Relaxed structures from a DFT study of an interstitial O2 molecule in amorphous In-Ga-Zn oxide (In:Ga:Zn = 10:1:1)

They can include metastable forms and reference structures, such as a clean host or a free molecule. Learned potentials proposed many of the starting structures, and made any amorphous part.

A periodic cell (Ga6In60O107Zn6, net moment 2 μB), relaxed in r2SCAN:
179
Lattice="13.3139 0 0 0 13.3139 0 0 0 13.3139" pbc="T T T"
O 12.507 2.196 0.03
O 2.415 4.881 0.088
O 1.809 7.745 0.057
In 12.993 7.836 0.125
O 8.638 10.704 0.104
In 6.242 3.398 0.207
Zn 10.814 5.66 0.182
In 6.287 6.711 0.25
In 6.648 9.669 0.448
O 1.897 2.39 0.486
O 12.71 5.668 0.774
In 10.142 9.507 0.766
O 6.136 11.702 0.756
O 10.067 0.226 0.936
O 4.795 8.376 0.875
In 8.164 12.661 0.897
O 4.659 2.289 1.016
In 2.872 9.58 0.96
In 12.981 11.388 1.075
O 4.894 5.396 1.162
In 0.522 1.123 1.342
In 3.047 6.508 1.343
O 9.605 3.127 1.605
Ga 8.514 4.701 1.62
In 3.003 3.48 1.93
O 10.028 5.745 1.971
O 1.264 10.54 1.994
O 7.014 3.607 2.228
O 7.432 6.295 2.215
O 11.311 10.703 2.185
O 6.971 0.433 2.336
O 12.702 7.978 2.335
O 12.839 13.069 2.425
O 2.72 8.169 2.626
O 6.505 9.559 2.581
In 5.316 12.113 2.584
O 9.347 8.92 2.724
O 3.767 10.689 2.685
O 2.192 5.236 2.785
In 5.671 2.001 2.918
In 11.924 5.81 2.919
In 10.804 12.765 2.902
O 12.094 3.578 3.117
O 8.858 11.934 3.144
O 4.247 0.455 3.192
O 1.603 1.975 3.219
Ga 10.354 2.885 3.246
In 5.869 5.212 3.159
In 4.757 8.688 3.294
O 4.408 3.65 3.501
In 11.3 9.037 3.541
Ga 2.128 10.889 3.606
In 8.541 7.025 3.779
In 1.056 7.889 3.852
In 7.935 10.199 3.905
O 10.006 1.21 3.96
O 4.713 6.715 3.986
Ga 2.804 0.871 4.196
In 7.877 0.167 4.303
O 10.538 7.036 4.31
O 6.42 11.811 4.391
O 1.915 12.545 4.443
In 0.21 3.036 4.537
O 9.585 3.97 4.549
O 13.123 6.353 4.5
In 3.245 5.35 4.669
O 6.734 1.949 4.761
O 7.076 5.439 4.943
O 1.356 9.763 4.859
O 11.519 12.389 4.904
Zn 7.761 3.623 5.183
O 7.926 8.492 5.157
O 4.481 9.636 5.151
O 1.675 4.187 5.421
O 2.187 7.075 5.494
O 11.876 9.176 5.51
In 0.129 12.696 5.475
O 3.43 1.577 5.731
O 12.958 1.407 5.806
O 9.737 10.568 5.906
In 10.605 0.646 6.047
O 12.426 4.099 6.087
Ga 10.607 4.18 6.101
O 8.637 0.024 6.246
O 4.368 4.24 6.241
In 5.394 11.253 6.158
In 10.86 7.499 6.314
In 5.393 1.953 6.447
In 0.57 5.777 6.396
In 3.251 8.657 6.479
Zn 2.765 3.151 6.686
In 5.861 5.518 6.826
O 10.32 11.056 6.844
O 10.009 5.684 6.901
O 7.23 10.599 6.907
O 10.212 2.608 7.006
O 6.993 3.402 7.045
In 13.266 9.59 6.961
O 5.803 13.193 7.081
In 7.543 8.59 7.267
O 0.365 11.671 7.292
O 4.468 7.202 7.356
O 12.692 7.308 7.418
In 12.616 2.332 7.776
O 4.191 10.552 7.759
O 7.283 6.542 7.928
O 9.589 8.275 7.878
O 1.753 9.206 7.875
In 7.782 12.399 7.929
O 11.422 0.387 7.978
O 1.406 2.911 7.985
O 1.834 5.849 8.081
In 8.506 2.741 8.299
O 2.756 13.158 8.348
O 4.477 1.963 8.408
In 2.273 11.163 8.546
O 12.431 4.153 8.812
In 9.247 6.157 8.766
Ga 3.387 6.633 8.827
Zn 12.903 12.643 8.879
O 12.064 9.618 8.96
Zn 10.088 9.826 9.002
In 4.761 13.168 9.002
O 8.495 0.854 9.193
O 4.88 5.394 9.163
O 6.821 8.824 9.296
O 9.238 11.562 9.277
In 2.17 1.554 9.363
O 9.51 4.131 9.519
In 1.15 4.526 9.548
In 12.439 7.557 9.463
O 6.454 11.942 9.548
Zn 10.306 0.029 9.637
O 0.055 1.191 9.553
In 5.187 10.057 9.667
In 4.991 3.381 9.762
In 6.13 6.968 9.938
O 3.892 8.297 9.879
O 7.061 3.149 9.997
O 10.757 6.67 10.209
O 0.928 11.383 10.186
O 2.849 3.489 10.33
O 3.881 11.611 10.383
O 2.369 6.279 10.543
In 11.391 3.827 10.552
O 8.066 6.291 10.616
O 11.763 12.379 10.634
In 7.324 1.195 10.932
O 5.233 0.804 11.011
O 9.76 9.561 10.96
In 12.499 10.401 10.954
O 10.862 1.742 11.137
O 0.123 8.297 11.133
In 8.167 10.978 11.081
O 2.063 0.895 11.33
In 8.335 4.277 11.348
O 13.289 4.379 11.299
In 2.293 8.282 11.302
In 12.79 0.785 11.549
In 9.334 7.661 11.606
In 3.617 5.098 11.743
O 6.209 10.266 11.696
O 5.261 6.413 11.766
In 2.21 12.114 11.773
O 4.886 3.395 11.927
In 5.385 12.198 12.08
O 7.648 12.814 12.072
O 10.282 4.275 12.302
O 2.508 10.114 12.34
O 7.997 2.4 12.534
In 3.628 1.596 12.55
O 7.798 8.048 13.046
O 12.256 9.948 13.022
O 0.434 12.826 13.032
O 3.693 12.85 13.13
In 10.208 2.092 13.199
In 0.465 4.037 13.228
O 7.636 4.996 13.234
O 10.801 7.654 13.169

A periodic cell (Ga6In60O107Zn6, net moment 2 μB), relaxed in HSE06:
179
Lattice="13.3139 0 0 0 13.3139 0 0 0 13.3139" pbc="T T T"
O 12.513 2.234 0.047
O 2.412 4.884 0.094
O 1.805 7.737 0.051
In 13.003 7.846 0.127
O 8.649 10.696 0.134
In 6.256 3.378 0.205
Zn 10.818 5.693 0.189
In 6.247 6.702 0.223
O 1.915 2.395 0.492
In 6.682 9.647 0.472
In 10.225 9.583 0.721
O 12.709 5.681 0.783
O 4.799 8.427 0.842
O 6.16 11.663 0.804
In 2.903 9.589 0.936
In 8.164 12.644 0.915
O 10.037 0.25 0.956
O 4.674 2.296 1.023
In 13.017 11.43 1.043
O 4.88 5.436 1.175
In 0.523 1.16 1.328
In 3.032 6.506 1.359
O 9.608 3.163 1.628
Ga 8.494 4.71 1.626
In 3.005 3.486 1.93
O 1.326 10.623 1.92
O 10.01 5.782 1.973
O 6.994 3.613 2.222
O 7.43 6.272 2.238
O 11.367 10.751 2.167
O 6.954 0.431 2.345
O 12.734 8.012 2.316
O 12.823 13.106 2.365
O 2.719 8.191 2.594
O 6.587 9.386 2.602
In 5.28 12.167 2.572
O 9.439 9.002 2.673
O 3.793 10.688 2.705
O 2.194 5.23 2.788
In 5.672 2.02 2.937
In 11.927 5.832 2.919
In 10.808 12.793 2.898
O 4.223 0.493 3.178
O 1.578 1.997 3.233
O 12.059 3.618 3.161
In 5.864 5.224 3.188
O 8.865 11.94 3.165
Ga 10.327 2.91 3.281
In 4.757 8.693 3.291
O 4.397 3.653 3.49
In 8.659 7.195 3.548
In 11.377 9.093 3.522
Ga 2.119 10.908 3.571
In 1.089 7.884 3.842
O 4.657 6.718 3.934
In 7.923 10.217 3.906
O 9.995 1.222 3.964
Ga 2.784 0.89 4.193
In 7.858 0.151 4.308
O 10.583 7.081 4.268
O 6.391 11.784 4.366
O 1.895 12.56 4.423
In 0.188 3.065 4.549
O 13.151 6.365 4.473
O 9.549 3.961 4.594
In 3.241 5.338 4.676
O 6.701 1.902 4.784
O 1.29 9.782 4.772
O 11.54 12.457 4.889
O 6.907 5.325 5.018
O 8.04 8.488 5.114
Zn 7.719 3.595 5.231
O 4.481 9.6 5.169
O 1.65 4.207 5.428
O 2.189 7.08 5.496
O 11.847 9.203 5.509
In 0.135 12.731 5.486
O 3.422 1.557 5.741
O 12.982 1.435 5.821
O 9.77 10.676 5.898
In 10.587 0.667 6.047
O 12.412 4.12 6.103
Ga 10.595 4.179 6.127
In 5.391 11.217 6.16
O 8.639 13.305 6.24
O 4.31 4.231 6.269
In 10.821 7.52 6.283
In 0.556 5.804 6.391
In 5.373 1.901 6.481
In 3.275 8.618 6.502
Zn 2.731 3.137 6.673
O 10.383 11.067 6.835
In 5.823 5.467 6.864
O 10.036 5.701 6.917
In 13.253 9.6 6.93
O 7.227 10.558 6.87
O 10.178 2.603 7.013
O 6.96 3.319 7.102
O 5.789 13.144 7.095
In 7.548 8.553 7.228
O 0.364 11.677 7.272
O 4.437 7.158 7.387
O 12.66 7.335 7.398
In 12.636 2.311 7.793
O 1.744 9.236 7.803
O 4.193 10.535 7.769
O 7.285 6.517 7.912
O 9.573 8.277 7.858
In 7.763 12.363 7.908
O 11.45 0.406 7.964
O 1.409 2.88 8.008
O 1.769 5.87 8.115
In 8.501 2.727 8.335
O 2.784 13.138 8.378
O 4.505 1.917 8.46
In 2.277 11.159 8.506
O 12.426 4.086 8.847
In 9.248 6.155 8.764
Ga 3.362 6.606 8.857
Zn 12.935 12.65 8.883
O 12.062 9.631 8.972
Zn 10.079 9.793 9.026
In 4.781 13.133 9.045
O 8.494 0.837 9.209
O 4.886 5.363 9.156
O 6.756 8.78 9.246
O 9.222 11.541 9.243
In 2.2 1.543 9.376
In 12.419 7.578 9.441
O 9.508 4.132 9.531
O 6.472 11.892 9.535
O 0.085 1.173 9.606
In 1.139 4.503 9.555
Zn 10.295 13.263 9.565
In 5.168 10.023 9.68
In 5.004 3.363 9.778
In 6.139 6.927 9.914
O 3.829 8.305 9.876
O 7.07 3.137 10.04
O 10.735 6.72 10.19
O 0.964 11.393 10.161
O 2.857 3.503 10.313
O 3.924 11.594 10.416
In 11.385 3.813 10.58
O 2.379 6.259 10.561
O 8.067 6.286 10.613
O 11.762 12.357 10.611
In 12.571 10.406 10.933
O 5.29 0.76 11.049
In 7.355 1.183 10.961
O 9.663 9.552 10.958
In 8.13 10.988 11.049
O 0.123 8.296 11.107
O 10.859 1.765 11.197
O 2.2 0.873 11.316
O 13.279 4.401 11.305
In 2.279 8.266 11.309
In 8.338 4.284 11.358
In 12.723 0.766 11.552
In 9.308 7.663 11.62
In 3.61 5.07 11.749
O 5.251 6.385 11.736
O 6.221 10.254 11.712
In 2.247 12.116 11.759
O 4.885 3.374 11.936
In 5.406 12.168 12.111
O 7.658 12.793 12.091
O 10.272 4.308 12.307
O 2.451 10.111 12.335
O 8.011 2.4 12.55
In 3.676 1.559 12.588
O 12.277 9.982 12.997
O 0.437 12.865 12.985
O 7.77 8.007 13.052
In 10.202 2.115 13.236
In 0.468 4.055 13.222
O 7.613 4.989 13.237
O 10.813 7.693 13.153
O 3.724 12.811 13.16

A periodic cell (Ga6In60O107Zn6, charge -1, net moment 1 μB), relaxed in r2SCAN:
179
Lattice="13.3139 0 0 0 13.3139 0 0 0 13.3139" pbc="T T T"
O 12.461 2.276 0.026
In 6.354 2.876 0.004
O 2.471 5.02 0.038
Zn 10.814 5.604 0.118
In 12.979 7.747 0.14
O 8.785 10.569 0.131
O 1.759 7.798 0.199
O 3.927 12.531 0.46
In 6.844 9.462 0.619
O 1.786 2.476 0.698
In 10.459 9.597 0.732
O 12.691 5.599 0.793
O 6.379 11.456 0.949
O 10.099 0.202 1.001
O 4.57 2.47 1.042
O 4.825 8.562 1.013
In 8.266 12.536 1.017
In 3.099 9.909 1.148
In 13.231 11.528 1.127
O 4.901 5.578 1.185
In 3.254 6.81 1.293
O 9.574 3.075 1.634
Ga 8.444 4.6 1.595
In 0.14 1.732 1.846
In 3.062 3.801 1.791
O 9.966 5.714 1.88
O 6.907 3.55 2.115
O 7.464 6.193 2.188
O 11.556 10.82 2.211
O 1.57 10.902 2.176
O 6.892 0.479 2.252
O 12.818 13.222 2.346
O 12.758 7.916 2.374
In 5.202 12.338 2.413
O 9.686 9.059 2.593
O 2.792 8.367 2.749
O 2.298 5.536 2.767
In 11.774 5.884 2.848
O 6.94 9.051 2.798
In 5.608 2.101 2.954
O 4.057 10.674 2.966
In 10.855 12.73 2.959
O 12.147 3.073 3.051
O 4.137 0.623 3.205
In 5.884 5.262 3.167
O 8.855 11.877 3.211
Ga 10.32 2.731 3.258
In 8.707 7.38 3.268
O 1.575 2.267 3.432
In 4.962 8.662 3.42
O 4.317 3.757 3.492
In 1.188 7.273 3.517
In 11.538 9.212 3.637
Ga 2.39 11.071 3.886
O 9.886 1.103 3.996
O 4.656 6.69 4.07
O 13.242 5.716 4.221
O 10.641 7.09 4.19
In 7.8 0.127 4.285
Ga 2.716 1.038 4.257
O 0.42 10.247 4.27
In 7.893 10.287 4.258
O 6.295 11.801 4.292
O 1.796 12.755 4.426
O 9.622 3.871 4.541
In 0.161 3.245 4.703
O 6.662 1.867 4.758
In 3.292 5.219 4.786
O 0.678 9.086 4.932
O 6.851 5.122 5.021
O 11.551 12.42 4.97
Zn 7.785 3.475 5.15
O 8.374 8.418 5.181
O 2.083 6.963 5.451
O 3.092 10.527 5.536
O 5.351 9.008 5.581
In 0.138 12.731 5.638
O 1.664 4.285 5.731
O 11.307 9.509 5.669
O 3.362 1.484 5.889
O 13.056 1.47 5.931
In 5.199 11.159 6.049
In 10.566 0.58 6.097
Ga 10.527 4.171 6.158
O 12.332 4.173 6.195
In 10.288 7.679 6.167
In 3.329 8.499 6.212
O 8.605 13.271 6.238
O 4.348 4.012 6.329
In 0.322 5.894 6.38
In 5.35 1.848 6.502
O 7.3 10.651 6.627
Zn 2.71 3.054 6.822
O 9.8 5.679 6.823
O 10.247 2.528 7.012
In 5.955 5.112 6.969
In 12.921 9.463 7.015
O 5.72 13.102 6.974
O 7.036 3.153 7.065
O 12.268 7.36 7.136
In 7.176 8.593 7.067
O 0.364 11.455 7.292
O 4 7.216 7.724
O 1.628 8.884 7.695
O 7.158 6.575 7.778
In 12.659 2.158 7.919
O 9.251 8.253 7.943
In 7.715 12.351 7.898
O 11.586 0.22 7.963
O 4.361 10.822 8.063
O 1.448 2.86 8.205
In 8.579 2.592 8.326
O 0.96 6.268 8.447
In 2.219 10.81 8.418
O 4.384 1.741 8.665
In 9.129 6.168 8.714
O 2.52 12.911 8.653
Ga 2.569 7.428 8.822
In 4.609 12.895 8.835
O 12.415 3.958 8.873
O 5.257 5.044 9.019
O 11.978 9.433 8.972
Zn 10.001 9.667 8.973
Zn 13.091 12.504 8.996
O 8.745 0.707 9.133
O 6.444 8.795 9.131
In 12.491 7.321 9.332
O 9.098 11.352 9.252
O 9.447 4.123 9.47
Zn 10.36 13.044 9.502
In 2.268 1.498 9.566
In 1.136 4.505 9.6
In 6.009 6.839 9.697
O 6.501 12.571 9.669
O 0.165 1.04 9.761
In 5.055 3.223 9.928
O 3.136 9.046 9.861
O 7.119 2.804 9.957
In 5.048 10.003 10.006
O 10.729 6.585 10.118
O 0.883 11.107 10.125
O 2.871 3.587 10.47
O 2.409 6.515 10.514
In 11.335 3.834 10.576
O 7.969 6.264 10.58
O 11.702 12.221 10.634
In 7.399 0.897 10.841
O 4.144 11.782 10.783
O 9.946 9.475 11.021
In 12.368 10.221 10.98
O 10.89 1.746 11.169
O 13.297 8.186 11.166
In 8.237 4.17 11.255
O 13.229 4.592 11.299
In 8.361 10.877 11.259
O 2.437 0.762 11.491
In 2.093 8.407 11.539
In 3.663 5.239 11.649
O 5.058 6.869 11.618
In 9.389 7.547 11.59
In 2.153 12 11.594
In 12.627 0.667 11.667
O 6.363 10.248 11.732
O 5.376 4.016 11.846
O 5.521 1.073 12.094
O 7.823 12.689 12.182
O 10.205 4.277 12.258
O 8.172 2.239 12.407
In 5.558 12.205 12.354
O 2.432 10.204 12.564
O 0.452 12.652 12.788
O 7.817 7.865 13.02
In 0.535 4.078 13.144
O 12.403 9.928 13.123
In 3.507 1.184 13.155
In 10.188 2.071 13.201
O 7.648 4.793 13.188
In 6.338 6.433 13.244
O 10.843 7.601 13.153

A periodic cell (Ga6In60O107Zn6, charge -1, net moment 1 μB), relaxed in HSE06:
179
Lattice="13.3139 0 0 0 13.3139 0 0 0 13.3139" pbc="T T T"
O 12.481 2.268 0.049
O 2.484 5.051 -0.001
Zn 10.844 5.599 0.109
In 12.974 7.76 0.142
O 8.777 10.559 0.134
O 1.748 7.811 0.189
O 3.954 12.552 0.461
In 6.829 9.452 0.62
O 1.8 2.527 0.742
In 10.462 9.608 0.716
O 12.716 5.618 0.777
O 6.378 11.445 0.948
O 10.068 0.19 1.018
O 4.593 2.466 1.028
O 4.807 8.584 1.008
In 8.256 12.517 1.021
In 13.239 11.534 1.143
O 4.905 5.607 1.183
In 3.09 9.928 1.154
In 3.264 6.849 1.275
O 9.578 3.061 1.646
Ga 8.455 4.59 1.593
In 3.144 3.872 1.713
In 0.15 1.75 1.873
O 9.996 5.684 1.862
O 6.902 3.543 2.092
O 7.5 6.165 2.222
O 11.553 10.824 2.211
O 1.581 10.926 2.18
O 6.889 0.458 2.27
O 12.789 13.237 2.304
O 12.754 7.925 2.373
In 5.209 12.341 2.412
O 9.702 9.028 2.551
O 2.316 5.552 2.732
O 2.787 8.377 2.74
In 11.767 5.926 2.845
O 6.93 9.047 2.797
In 5.612 2.1 2.947
O 4.069 10.68 2.956
In 10.851 12.73 2.965
O 12.147 3.04 3.09
O 4.145 0.623 3.209
In 5.897 5.261 3.168
O 8.851 11.861 3.233
Ga 10.32 2.723 3.274
In 8.692 7.405 3.274
In 4.952 8.664 3.42
O 1.527 2.208 3.487
O 4.323 3.768 3.456
In 1.199 7.263 3.491
In 11.512 9.21 3.621
Ga 2.41 11.083 3.875
O 9.873 1.092 4.002
O 4.659 6.687 4.038
O 13.233 5.758 4.205
O 10.611 7.098 4.188
In 7.798 0.117 4.29
Ga 2.724 1.027 4.265
O 0.392 10.212 4.284
In 7.854 10.293 4.264
O 6.287 11.795 4.309
O 1.807 12.742 4.464
O 9.618 3.857 4.554
In 0.152 3.218 4.737
O 6.656 1.853 4.753
In 3.29 5.22 4.758
O 0.69 9.097 4.919
O 6.836 5.097 5.026
O 11.568 12.463 4.972
Zn 7.781 3.458 5.156
O 8.373 8.449 5.174
O 2.087 6.968 5.426
O 3.101 10.505 5.514
O 5.341 9 5.574
O 1.656 4.3 5.709
O 11.33 9.495 5.652
In 0.142 12.746 5.656
O 3.38 1.503 5.885
O 13.071 1.469 5.978
In 10.546 0.578 6.108
In 5.193 11.142 6.062
Ga 10.528 4.169 6.165
O 12.328 4.207 6.176
In 10.297 7.685 6.166
In 3.317 8.495 6.21
O 8.602 13.24 6.24
O 4.339 4.046 6.311
In 0.324 5.913 6.358
In 5.352 1.831 6.499
O 7.268 10.643 6.658
Zn 2.711 3.077 6.81
O 9.822 5.688 6.832
O 10.209 2.525 6.995
In 5.964 5.095 6.965
In 12.906 9.479 7.035
O 5.704 13.095 6.975
O 7.02 3.128 7.079
O 12.279 7.379 7.135
In 7.179 8.589 7.072
O 0.363 11.461 7.296
O 3.958 7.232 7.722
O 1.607 8.9 7.702
O 7.165 6.569 7.768
O 9.247 8.258 7.925
In 7.702 12.35 7.903
O 11.576 0.219 7.969
In 12.687 2.105 7.954
O 4.346 10.833 8.068
O 1.459 2.835 8.206
In 8.575 2.599 8.34
In 2.218 10.81 8.436
O 0.932 6.256 8.457
O 4.391 1.741 8.691
In 9.144 6.17 8.712
O 2.528 12.909 8.683
Ga 2.545 7.448 8.826
In 4.609 12.896 8.837
O 12.402 3.891 8.882
O 5.276 5.043 9.008
O 11.969 9.45 8.983
Zn 9.984 9.661 8.988
Zn 13.092 12.494 9.014
O 8.745 0.722 9.145
O 6.406 8.777 9.118
In 12.485 7.342 9.326
O 9.078 11.357 9.259
O 9.466 4.118 9.473
Zn 10.349 13.019 9.496
In 2.285 1.498 9.579
In 1.109 4.481 9.575
In 6.035 6.825 9.688
O 6.499 12.604 9.656
O 0.181 1.024 9.785
In 5.07 3.235 9.922
O 3.122 9.074 9.865
O 7.13 2.818 9.983
In 5.035 10 10.002
O 10.719 6.636 10.097
O 0.897 11.109 10.139
O 2.868 3.618 10.426
O 2.401 6.563 10.515
In 11.35 3.765 10.592
O 7.987 6.256 10.574
O 11.71 12.21 10.633
In 7.403 0.898 10.846
O 4.155 11.785 10.788
O 9.892 9.471 11.02
In 12.391 10.231 10.986
O 10.908 1.719 11.216
O 13.294 8.207 11.158
In 8.279 4.163 11.259
O 13.244 4.516 11.293
In 8.343 10.879 11.266
O 2.451 0.771 11.509
In 2.079 8.436 11.539
In 3.645 5.252 11.601
O 5.075 6.836 11.589
In 9.377 7.552 11.594
In 2.168 12.006 11.596
In 12.639 0.649 11.686
O 6.355 10.258 11.714
O 5.329 3.995 11.853
O 5.542 1.065 12.101
O 10.226 4.272 12.247
O 7.818 12.684 12.182
O 8.188 2.239 12.41
In 5.562 12.205 12.354
O 2.451 10.217 12.567
O 0.452 12.621 12.778
O 7.779 7.855 13.012
O 10.842 7.606 13.134
O 12.396 9.934 13.123
In 3.531 1.187 13.157
In 10.194 2.049 13.229
In 0.551 4.084 13.153
O 7.654 4.787 13.178
In 6.333 6.401 13.206
In 6.364 2.874 13.294

A periodic cell (Ga6In60O107Zn6, charge -2), relaxed in r2SCAN:
179
Lattice="13.3139 0 0 0 13.3139 0 0 0 13.3139" pbc="T T T"
O 12.473 2.297 0.043
Zn 10.805 5.608 0.142
O 8.799 10.544 0.146
O 1.713 7.76 0.167
In 12.957 7.765 0.153
O 3.947 12.457 0.484
In 6.821 9.453 0.594
O 1.815 2.504 0.735
O 12.681 5.604 0.791
In 10.464 9.591 0.813
O 4.764 8.671 0.93
O 10.113 0.221 0.969
O 4.577 2.468 1.034
O 6.398 11.466 0.958
In 8.283 12.543 1.006
In 3.234 10.198 1.078
In 13.27 11.515 1.106
O 4.873 5.66 1.157
In 3.255 6.966 1.309
O 9.572 3.086 1.637
Ga 8.444 4.608 1.598
In 3.14 3.928 1.688
In 0.166 1.739 1.855
O 9.99 5.709 1.918
O 6.892 3.566 2.099
O 1.662 11.041 2.096
O 7.493 6.194 2.193
O 11.583 10.83 2.215
O 6.912 0.496 2.265
O 12.831 13.223 2.329
O 12.735 7.967 2.362
In 5.277 12.336 2.488
O 2.31 5.619 2.724
O 6.904 9.033 2.747
O 9.683 9.115 2.719
O 2.793 8.491 2.778
In 11.835 5.922 2.857
In 10.874 12.758 2.923
In 5.602 2.122 2.958
O 4.098 10.711 3.03
O 12.161 3.083 3.07
In 5.885 5.307 3.15
O 8.879 11.913 3.145
O 4.158 0.623 3.199
Ga 10.332 2.753 3.26
In 8.775 7.329 3.282
O 4.317 3.796 3.443
O 1.535 2.162 3.49
In 4.941 8.718 3.459
In 1.213 7.415 3.584
In 11.649 9.296 3.72
Ga 2.305 10.942 3.886
O 9.901 1.117 3.985
O 4.651 6.72 4.042
In 8.011 10.23 4.104
O 13.295 5.843 4.234
O 10.667 7.064 4.216
In 7.837 0.124 4.299
Ga 2.724 0.964 4.269
O 6.396 11.752 4.312
O 0.432 10.351 4.351
O 9.609 3.867 4.549
O 1.849 12.681 4.478
In 3.259 5.217 4.728
O 6.659 1.852 4.755
In 0.147 3.112 4.761
O 11.491 12.385 4.939
O 6.849 5.105 5
O 0.549 9.016 4.996
Zn 7.781 3.456 5.137
O 8.358 8.41 5.167
O 2.155 6.927 5.507
O 3.122 10.446 5.539
In 0.111 12.562 5.543
O 5.386 8.969 5.624
O 1.646 4.245 5.688
O 11.204 9.547 5.723
O 3.373 1.469 5.89
O 12.97 1.357 5.952
In 10.604 0.576 6.093
O 12.322 4.181 6.14
In 5.231 11.123 6.053
Ga 10.522 4.167 6.163
In 10.282 7.675 6.172
O 4.337 4.016 6.291
In 3.371 8.462 6.27
O 8.621 13.303 6.257
In 0.33 5.884 6.354
In 5.35 1.83 6.502
O 7.28 10.66 6.719
Zn 2.713 3.055 6.799
O 9.783 5.667 6.832
In 5.958 5.088 6.94
O 10.255 2.521 7.019
In 12.929 9.435 6.957
O 5.714 13.091 6.973
O 7.035 3.136 7.058
O 12.257 7.336 7.132
In 7.18 8.602 7.055
O 0.362 11.429 7.302
O 7.138 6.573 7.749
O 1.64 8.841 7.735
O 4.056 7.243 7.851
O 9.236 8.236 7.948
In 7.717 12.355 7.908
O 11.553 0.176 8
In 12.656 2.078 7.954
O 4.352 10.814 8.071
O 1.443 2.817 8.178
In 8.58 2.578 8.319
O 0.954 6.238 8.428
In 2.206 10.784 8.409
O 4.383 1.725 8.675
In 9.099 6.167 8.714
O 2.52 12.877 8.738
O 12.405 3.907 8.85
In 4.61 12.875 8.84
Ga 2.544 7.44 8.851
O 11.968 9.43 8.946
Zn 9.999 9.666 8.942
O 5.274 4.999 8.989
Zn 13.066 12.462 8.987
O 8.743 0.705 9.148
O 6.464 8.803 9.143
In 12.479 7.326 9.31
O 9.095 11.345 9.265
O 9.435 4.117 9.462
Zn 10.34 13.01 9.518
In 2.276 1.497 9.575
In 1.111 4.479 9.566
In 5.936 6.849 9.609
O 6.497 12.588 9.682
O 0.176 1.003 9.772
In 5.051 3.211 9.938
O 3.128 9.07 9.899
O 7.114 2.794 9.962
In 5.049 9.989 10.012
O 10.728 6.553 10.117
O 0.839 11.084 10.105
O 2.864 3.595 10.432
O 2.36 6.536 10.52
In 11.324 3.869 10.562
O 7.94 6.259 10.571
O 11.671 12.211 10.671
In 7.407 0.892 10.848
O 4.16 11.764 10.81
O 9.95 9.448 10.996
In 12.323 10.199 10.977
O 10.897 1.776 11.171
In 8.232 4.172 11.245
O 13.258 8.184 11.156
O 13.228 4.568 11.281
In 8.384 10.854 11.271
O 2.491 0.767 11.503
In 2.125 12.013 11.516
In 3.631 5.256 11.613
O 5.035 6.869 11.554
In 9.382 7.533 11.588
In 2.052 8.437 11.553
In 12.6 0.66 11.671
O 6.381 10.245 11.739
O 5.358 4.027 11.857
O 5.535 1.055 12.135
O 7.852 12.677 12.178
O 10.2 4.298 12.258
O 8.181 2.241 12.404
In 5.583 12.201 12.354
O 2.322 10.246 12.559
O 0.463 12.686 12.776
O 7.792 7.847 13.002
In 0.53 4.086 13.143
In 6.32 6.401 13.148
O 12.374 9.934 13.122
In 3.489 1.136 13.222
In 10.201 2.098 13.2
O 7.648 4.787 13.184
O 10.807 7.61 13.184
In 6.358 2.859 13.31
O 2.449 5.039 13.298
